Relaxed structures: IAtCl2

Hydrostatic pressure was applied to IAtCl2. The atoms and the lattice relaxed at each pressure.

IAtCl2 (P-1), relaxed in HSE06+D3 (VASP):
{"group": "P-1", "cell": {"a": 5.543, "b": 6.028, "c": 9.716, "alpha": 75.65, "beta": 84.76, "gamma": 84.26}, "sites": [["At", "2i", 0.33, 0.2143, 0.4337], ["Cl", "2i", 0.0786, 0.7737, 0.8628], ["Cl", "2i", 0.4945, 0.2239, 0.8185], ["I", "2i", 0.2182, 0.5062, 0.1646]]}

IAtCl2 (P-1), at 0.5 GPa, relaxed in HSE06+D3 (VASP):
{"group": "P-1", "cell": {"a": 5.449, "b": 5.863, "c": 9.413, "alpha": 76.59, "beta": 81.98, "gamma": 83.1}, "sites": [["At", "2i", 0.3205, 0.2194, 0.4413], ["Cl", "2i", 0.0842, 0.7779, 0.8574], ["Cl", "2i", 0.4979, 0.2139, 0.8187], ["I", "2i", 0.2108, 0.5108, 0.1676]]}

IAtCl2 (P-1), at 0.5 GPa, relaxed in rVV10 (our DFT code):
{"group": "P-1", "cell": {"a": 5.377, "b": 5.64, "c": 9.318, "alpha": 79.07, "beta": 78.37, "gamma": 80.9}, "sites": [["At", "2i", 0.3064, 0.225, 0.4556], ["Cl", "2i", 0.099, 0.7865, 0.8545], ["Cl", "2i", 0.4938, 0.1896, 0.8254], ["I", "2i", 0.2009, 0.5222, 0.1683]]}

IAtCl2 (P-1), at 0.5 GPa, relaxed in r2SCAN+D3(BJ) (our DFT code):
{"group": "P-1", "cell": {"a": 5.388, "b": 5.665, "c": 9.323, "alpha": 78.27, "beta": 79.45, "gamma": 81.26}, "sites": [["At", "2i", 0.3132, 0.2215, 0.4484], ["Cl", "2i", 0.0909, 0.7871, 0.854], ["Cl", "2i", 0.495, 0.2032, 0.8244], ["I", "2i", 0.2054, 0.5139, 0.1675]]}

IAtCl2 (P-1), at 1 GPa, relaxed in HSE06+D3 (VASP):
{"group": "P-1", "cell": {"a": 5.391, "b": 5.746, "c": 9.236, "alpha": 77.16, "beta": 80.44, "gamma": 82.44}, "sites": [["At", "2i", 0.3135, 0.2232, 0.4464], ["Cl", "2i", 0.0879, 0.7815, 0.854], ["Cl", "2i", 0.4982, 0.2078, 0.8192], ["I", "2i", 0.2066, 0.5135, 0.1693]]}

IAtCl2 (P-1), at 1 GPa, relaxed in rVV10 (our DFT code):
{"group": "P-1", "cell": {"a": 5.339, "b": 5.576, "c": 9.259, "alpha": 79.2, "beta": 77.82, "gamma": 80.58}, "sites": [["At", "2i", 0.3031, 0.227, 0.4576], ["Cl", "2i", 0.1, 0.7891, 0.8524], ["Cl", "2i", 0.4917, 0.1881, 0.8255], ["I", "2i", 0.1996, 0.5239, 0.1681]]}

IAtCl2 (P-1), at 1 GPa, relaxed in r2SCAN+D3(BJ) (our DFT code):
{"group": "P-1", "cell": {"a": 5.347, "b": 5.591, "c": 9.228, "alpha": 78.5, "beta": 78.62, "gamma": 80.91}, "sites": [["At", "2i", 0.3091, 0.2234, 0.4515], ["Cl", "2i", 0.0925, 0.7893, 0.8521], ["Cl", "2i", 0.494, 0.1996, 0.8243], ["I", "2i", 0.2038, 0.5158, 0.1681]]}

IAtCl2 (P-1), at 1.5 GPa, relaxed in HSE06+D3 (VASP):
{"group": "P-1", "cell": {"a": 5.35, "b": 5.654, "c": 9.119, "alpha": 77.52, "beta": 79.51, "gamma": 82.08}, "sites": [["At", "2i", 0.3086, 0.2259, 0.45], ["Cl", "2i", 0.0902, 0.7844, 0.8516], ["Cl", "2i", 0.4966, 0.2035, 0.8196], ["I", "2i", 0.2047, 0.5157, 0.1701]]}

IAtCl2 (P-1), at 1.5 GPa, relaxed in rVV10 (our DFT code):
{"group": "P-1", "cell": {"a": 5.325, "b": 5.515, "c": 9.197, "alpha": 79.29, "beta": 77.33, "gamma": 80.38}, "sites": [["At", "2i", 0.3009, 0.228, 0.4595], ["Cl", "2i", 0.0999, 0.791, 0.8512], ["Cl", "2i", 0.49, 0.1855, 0.8255], ["I", "2i", 0.2001, 0.525, 0.1681]]}

IAtCl2 (P-1), at 1.5 GPa, relaxed in r2SCAN+D3(BJ) (our DFT code):
{"group": "P-1", "cell": {"a": 5.315, "b": 5.531, "c": 9.155, "alpha": 78.62, "beta": 78.03, "gamma": 80.66}, "sites": [["At", "2i", 0.306, 0.2253, 0.4537], ["Cl", "2i", 0.0934, 0.7918, 0.8505], ["Cl", "2i", 0.4924, 0.1971, 0.8246], ["I", "2i", 0.2027, 0.5175, 0.1682]]}
